Relaxed structures from a DFT study of Rh(cyclo[CCHCHCHCH])(CO)2 adsorbed on Rh(111) precovered with 5.7 CO per nm²

They can include metastable forms and reference structures, such as a clean host or a free molecule. Learned potentials proposed many of the starting structures, and made any amorphous part.

A slab (C16H4O11Rh101), relaxed in rev-vdW-DF2 with the first 50 atoms held:
132
Lattice="13.4753 0 0 -6.7377 11.67 0 0 0 22.5" pbc="T T F"
Rh 0 1.556 6
Rh 2.695 1.556 6
Rh 5.39 1.556 6
Rh 8.085 1.556 6
Rh 10.78 1.556 6
Rh -1.347 3.89 6
Rh 1.348 3.89 6
Rh 4.043 3.89 6
Rh 6.738 3.89 6
Rh 9.433 3.89 6
Rh -2.695 6.224 6
Rh 0 6.224 6
Rh 2.695 6.224 6
Rh 5.39 6.224 6
Rh 8.085 6.224 6
Rh -4.043 8.558 6
Rh -1.347 8.558 6
Rh 1.348 8.558 6
Rh 4.043 8.558 6
Rh 6.738 8.558 6
Rh -5.39 10.892 6
Rh -2.695 10.892 6
Rh 0 10.892 6
Rh 2.695 10.892 6
Rh 5.39 10.892 6
Rh 1.348 0.778 8.2
Rh 4.043 0.778 8.2
Rh 6.738 0.778 8.2
Rh 9.433 0.778 8.2
Rh 12.128 0.778 8.2
Rh 0 3.112 8.2
Rh 2.695 3.112 8.2
Rh 5.39 3.112 8.2
Rh 8.085 3.112 8.2
Rh 10.78 3.112 8.2
Rh -1.347 5.446 8.2
Rh 1.348 5.446 8.2
Rh 4.043 5.446 8.2
Rh 6.738 5.446 8.2
Rh 9.433 5.446 8.2
Rh -2.695 7.78 8.2
Rh 0 7.78 8.2
Rh 2.695 7.78 8.2
Rh 5.39 7.78 8.2
Rh 8.085 7.78 8.2
Rh -4.043 10.114 8.2
Rh -1.347 10.114 8.2
Rh 1.348 10.114 8.2
Rh 4.043 10.114 8.2
Rh 6.738 10.114 8.2
Rh 10.771 4.665 10.346
Rh 1.334 7.016 10.345
Rh 2.691 0.014 10.392
Rh 5.396 0.001 10.356
Rh 13.465 0.002 10.354
Rh 1.36 2.336 10.365
Rh 4.032 2.332 10.371
Rh 6.738 2.325 10.367
Rh 9.426 2.334 10.36
Rh 12.122 2.333 10.361
Rh 0.004 4.663 10.378
Rh 2.698 4.657 10.358
Rh 5.38 4.668 10.379
Rh 8.074 4.67 10.365
Rh -1.333 6.993 10.398
Rh 4.038 7.009 10.354
Rh 6.738 7.02 10.386
Rh 9.432 6.999 10.362
Rh -2.703 9.338 10.362
Rh -0.01 9.336 10.36
Rh 2.687 9.328 10.374
Rh 5.389 9.331 10.36
Rh 8.081 9.333 10.374
Rh 1.358 11.66 10.396
Rh 4.033 11.662 10.379
Rh -1.388 3.92 12.495
Rh 2.668 6.221 12.501
Rh -0.028 1.551 12.563
Rh 5.39 1.55 12.571
Rh 1.309 3.863 12.615
Rh 4.009 3.859 12.569
Rh 6.706 3.913 12.579
Rh 9.431 3.864 12.58
Rh -2.735 6.211 12.588
Rh 5.387 6.212 12.646
Rh 1.315 8.544 12.594
Rh -1.362 8.558 12.582
Rh 4.018 8.553 12.6
Rh -5.39 10.889 12.581
Rh -2.73 10.893 12.578
Rh 5.389 10.906 12.593
Rh 2.678 1.569 12.708
Rh 8.061 1.558 12.663
Rh 10.772 1.559 12.666
Rh -0.073 6.198 12.735
Rh 8.062 6.216 12.665
Rh -4.049 8.563 12.658
Rh 6.705 8.604 12.678
Rh 2.702 10.845 12.681
Rh -0.031 10.899 12.667
C 4.006 6.975 13.908
C 12.175 0.791 14.022
C -0.05 9.291 13.999
C -3.996 10.184 14.025
C 6.692 0.793 14.064
C 9.439 2.386 14.056
C 6.735 5.366 14.069
C -4.031 6.997 14.055
C 6.548 8.841 14.507
C 2.853 10.621 14.511
C 3.448 3.744 14.625
C 2.055 4.283 14.633
C 1.144 3.166 14.703
C -0.309 5.9 14.693
C 1.936 1.924 14.771
C 3.32 2.283 14.753
Rh 1.631 6.207 14.817
H 0.123 3.218 15.082
H 4.261 4.271 15.134
O 3.718 6.896 15.106
O 12.285 0.76 15.204
O 6.578 0.858 15.241
H 1.55 1.003 15.208
H 4.116 1.655 15.156
O 9.429 2.479 15.234
O 6.702 5.272 15.248
O -3.965 6.964 15.233
O -0.022 9.158 15.182
O -4.021 10.291 15.206
O -1.132 5.66 15.503
O 6.453 8.963 15.647
O 2.93 10.496 15.652

A slab (C16H4O11Rh101), relaxed in rev-vdW-DF2 with the first 50 atoms held:
132
Lattice="13.4753 0 0 -6.7377 11.67 0 0 0 22.5" pbc="T T F"
Rh 0 1.556 6
Rh 2.695 1.556 6
Rh 5.39 1.556 6
Rh 8.085 1.556 6
Rh 10.78 1.556 6
Rh -1.347 3.89 6
Rh 1.348 3.89 6
Rh 4.043 3.89 6
Rh 6.738 3.89 6
Rh 9.433 3.89 6
Rh -2.695 6.224 6
Rh 0 6.224 6
Rh 2.695 6.224 6
Rh 5.39 6.224 6
Rh 8.085 6.224 6
Rh -4.043 8.558 6
Rh -1.347 8.558 6
Rh 1.348 8.558 6
Rh 4.043 8.558 6
Rh 6.738 8.558 6
Rh -5.39 10.892 6
Rh -2.695 10.892 6
Rh 0 10.892 6
Rh 2.695 10.892 6
Rh 5.39 10.892 6
Rh 1.348 0.778 8.2
Rh 4.043 0.778 8.2
Rh 6.738 0.778 8.2
Rh 9.433 0.778 8.2
Rh 12.128 0.778 8.2
Rh 0 3.112 8.2
Rh 2.695 3.112 8.2
Rh 5.39 3.112 8.2
Rh 8.085 3.112 8.2
Rh 10.78 3.112 8.2
Rh -1.347 5.446 8.2
Rh 1.348 5.446 8.2
Rh 4.043 5.446 8.2
Rh 6.738 5.446 8.2
Rh 9.433 5.446 8.2
Rh -2.695 7.78 8.2
Rh 0 7.78 8.2
Rh 2.695 7.78 8.2
Rh 5.39 7.78 8.2
Rh 8.085 7.78 8.2
Rh -4.043 10.114 8.2
Rh -1.347 10.114 8.2
Rh 1.348 10.114 8.2
Rh 4.043 10.114 8.2
Rh 6.738 10.114 8.2
Rh 5.396 4.653 10.331
Rh 2.684 0.013 10.378
Rh 5.391 0.008 10.373
Rh 10.771 0 10.351
Rh 1.359 2.327 10.366
Rh 4.043 2.337 10.387
Rh 6.73 2.317 10.395
Rh 9.433 2.328 10.362
Rh 12.112 2.336 10.357
Rh -2.685 4.662 10.392
Rh -0.005 4.667 10.358
Rh 2.689 4.664 10.357
Rh 8.085 4.666 10.359
Rh -4.04 7.012 10.377
Rh -1.353 7.004 10.362
Rh 1.361 6.999 10.382
Rh 4.035 6.998 10.364
Rh 6.73 7.009 10.373
Rh -2.704 9.344 10.373
Rh -0.006 9.332 10.377
Rh 2.685 9.335 10.36
Rh 5.394 9.339 10.373
Rh 8.079 9.339 10.374
Rh 1.341 11.666 10.363
Rh 6.733 11.667 10.358
Rh 1.314 3.89 12.493
Rh 6.719 3.909 12.501
Rh 5.409 6.215 12.546
Rh -0.014 1.572 12.57
Rh 10.763 1.551 12.57
Rh 4.052 3.905 12.552
Rh -0.012 6.233 12.576
Rh 8.098 6.18 12.595
Rh 4.052 8.55 12.639
Rh 1.341 8.551 12.572
Rh -5.42 10.92 12.581
Rh -2.708 10.905 12.562
Rh -0.005 10.906 12.568
Rh 2.72 10.868 12.621
Rh 5.362 10.93 12.582
Rh 2.682 1.574 12.688
Rh 5.37 1.568 12.736
Rh 8.082 1.551 12.701
Rh -1.317 3.86 12.685
Rh 9.412 3.886 12.654
Rh -2.714 6.2 12.653
Rh 2.623 6.192 12.713
Rh -4.087 8.595 12.713
Rh -1.365 8.559 12.672
Rh 6.723 8.53 12.755
C 13.436 0.038 13.954
C -1.279 6.931 14.039
C 5.321 7.718 14.011
C 2.708 9.306 14.016
C -2.649 9.479 14.036
C 7.556 0.2 14.116
C 9.463 2.37 14.052
C 9.402 5.455 14.078
C 8.081 8.549 14.245
C 4.046 3.393 14.55
C -1.014 3.672 14.497
C 2.459 5.913 14.644
C 5.163 2.425 14.724
C 2.802 2.595 14.665
C 4.614 1.106 14.823
C 3.15 1.208 14.792
Rh 4.373 5.349 14.775
H 1.852 3.017 15.003
O -0.018 0.051 15.144
H 6.145 2.708 15.113
H 2.505 0.442 15.224
O 9.605 2.315 15.226
O -1.223 6.886 15.217
O 5.18 7.4 15.184
O 2.605 9.295 15.193
O -2.618 9.613 15.213
O 7.557 0.103 15.289
H 5.127 0.248 15.251
O 9.321 5.498 15.255
O 8.084 8.549 15.416
O -0.819 3.565 15.628
O 1.748 5.944 15.584

A slab (C16H4O11Rh101), relaxed in rev-vdW-DF2 with the first 50 atoms held:
132
Lattice="13.4753 0 0 -6.7377 11.67 0 0 0 22.5" pbc="T T F"
Rh 0 1.556 6
Rh 2.695 1.556 6
Rh 5.39 1.556 6
Rh 8.085 1.556 6
Rh 10.78 1.556 6
Rh -1.347 3.89 6
Rh 1.348 3.89 6
Rh 4.043 3.89 6
Rh 6.738 3.89 6
Rh 9.433 3.89 6
Rh -2.695 6.224 6
Rh 0 6.224 6
Rh 2.695 6.224 6
Rh 5.39 6.224 6
Rh 8.085 6.224 6
Rh -4.043 8.558 6
Rh -1.347 8.558 6
Rh 1.348 8.558 6
Rh 4.043 8.558 6
Rh 6.738 8.558 6
Rh -5.39 10.892 6
Rh -2.695 10.892 6
Rh 0 10.892 6
Rh 2.695 10.892 6
Rh 5.39 10.892 6
Rh 1.348 0.778 8.2
Rh 4.043 0.778 8.2
Rh 6.738 0.778 8.2
Rh 9.433 0.778 8.2
Rh 12.128 0.778 8.2
Rh 0 3.112 8.2
Rh 2.695 3.112 8.2
Rh 5.39 3.112 8.2
Rh 8.085 3.112 8.2
Rh 10.78 3.112 8.2
Rh -1.347 5.446 8.2
Rh 1.348 5.446 8.2
Rh 4.043 5.446 8.2
Rh 6.738 5.446 8.2
Rh 9.433 5.446 8.2
Rh -2.695 7.78 8.2
Rh 0 7.78 8.2
Rh 2.695 7.78 8.2
Rh 5.39 7.78 8.2
Rh 8.085 7.78 8.2
Rh -4.043 10.114 8.2
Rh -1.347 10.114 8.2
Rh 1.348 10.114 8.2
Rh 4.043 10.114 8.2
Rh 6.738 10.114 8.2
Rh 5.394 -0.001 10.343
Rh 10.772 4.667 10.345
Rh 1.336 7.018 10.344
Rh 2.69 0.014 10.391
Rh 10.771 -0.001 10.381
Rh 13.464 0.002 10.354
Rh 1.362 2.337 10.364
Rh 4.037 2.338 10.375
Rh 6.739 2.328 10.37
Rh 9.429 2.334 10.365
Rh 12.126 2.331 10.363
Rh 0.003 4.663 10.379
Rh 2.698 4.66 10.359
Rh 5.38 4.666 10.386
Rh 8.078 4.67 10.374
Rh -1.332 6.99 10.392
Rh 4.041 7.013 10.355
Rh 6.738 7.016 10.388
Rh 9.429 6.997 10.365
Rh -2.704 9.336 10.362
Rh -0.008 9.337 10.357
Rh 2.689 9.337 10.384
Rh 5.39 9.334 10.36
Rh 8.08 9.334 10.373
Rh 1.348 11.665 10.377
Rh -1.377 3.924 12.496
Rh 2.671 6.228 12.498
Rh -0.015 1.544 12.563
Rh 5.365 1.529 12.569
Rh 8.057 1.538 12.607
Rh 1.304 3.865 12.616
Rh 3.98 3.872 12.565
Rh 6.721 3.897 12.65
Rh 9.453 3.868 12.593
Rh -2.728 6.225 12.587
Rh 5.392 6.212 12.645
Rh -1.369 8.548 12.579
Rh 1.323 8.543 12.602
Rh 4.017 8.567 12.602
Rh -5.385 10.89 12.579
Rh -2.709 10.905 12.58
Rh -0.036 10.889 12.584
Rh 5.376 10.908 12.588
Rh 2.677 1.574 12.72
Rh 10.778 1.572 12.729
Rh -0.07 6.202 12.732
Rh 8.062 6.214 12.657
Rh -4.051 8.567 12.659
Rh 6.703 8.606 12.676
Rh 2.671 10.883 12.682
C 4.004 6.984 13.902
C 12.224 0.725 14.032
C 6.707 2.289 13.989
C -0.056 9.322 13.953
C -3.997 10.186 14.021
C 6.736 5.391 14.106
C -4.019 7.005 14.053
C 10.074 2.803 14.174
C 6.551 8.839 14.505
C 2.71 10.888 14.529
C 3.439 3.75 14.626
C 2.048 4.292 14.638
C 1.132 3.177 14.707
C -0.308 5.923 14.694
C 1.92 1.934 14.779
C 3.305 2.287 14.757
Rh 1.635 6.218 14.811
H 0.111 3.233 15.085
H 4.254 4.273 15.137
O 3.718 6.906 15.102
O -0.049 9.292 15.145
O 12.36 0.693 15.212
H 1.531 1.014 15.217
H 4.099 1.659 15.161
O 6.656 2.191 15.171
O -3.962 6.967 15.231
O -4.017 10.296 15.202
O 10.045 2.88 15.344
O 6.705 5.406 15.285
O -1.132 5.695 15.505
O 6.463 8.959 15.646
O 2.736 10.888 15.679
